Relaxed crystal structures

NbVO2 (R-3m), relaxed in r2SCAN:
{"group": "R-3m", "cell": {"a": 5.8, "c": 14.022}, "sites": [["V", "9e", 0.5, 0, 0], ["Nb", "9d", 0.5, 0, 0.5], ["O", "18h", 0.4966, 0.5034, 0.2534]]}

PtIrO2 (R-3m), relaxed in SCAN:
{"group": "R-3m", "cell": {"a": 3.067, "c": 18.065}, "sites": [["Pt", "3a", 0, 0, 0], ["Ir", "3b", 0, 0, 0.5], ["O", "6c", 0, 0, 0.1111]]}

TiTaO2 (R-3m), relaxed in SCAN:
{"group": "R-3m", "cell": {"a": 5.84, "c": 14.194}, "sites": [["Ti", "9e", 0.5, 0, 0], ["Ta", "9d", 0.5, 0, 0.5], ["O", "18h", 0.4985, 0.5015, 0.2513]]}

TiWO2 (Pmn21), relaxed in r2SCAN:
{"group": "Pmn2_1", "cell": {"a": 3.022, "b": 20.811, "c": 4.621}, "sites": [["Ti", "2a", 0, 0.0534, 0], ["Ti", "2a", 0, 0.8394, 0.004], ["Ti", "2a", 0, 0.2663, 0.0025], ["O", "2a", 0, 0.9019, 0.2972], ["O", "2a", 0, 0.9867, 0.6933], ["O", "2a", 0, 0.1246, 0.2968], ["O", "2a", 0, 0.2099, 0.6834], ["O", "2a", 0, 0.7622, 0.7003], ["O", "2a", 0, 0.673, 0.251], ["W", "2a", 0, 0.3921, -0.0751], ["W", "2a", 0, 0.6066, -0.087], ["W", "2a", 0, 0.4955, 0.4037]]}

AgPdO2 (Pmmm), relaxed in SCAN:
{"group": "Pmmm", "cell": {"a": 3.354, "b": 2.993, "c": 5.397}, "sites": [["Ag", "1b", 0.5, 0, 0], ["Pd", "1g", 0, 0.5, 0.5], ["O", "2q", 0, 0, 0.253]]}
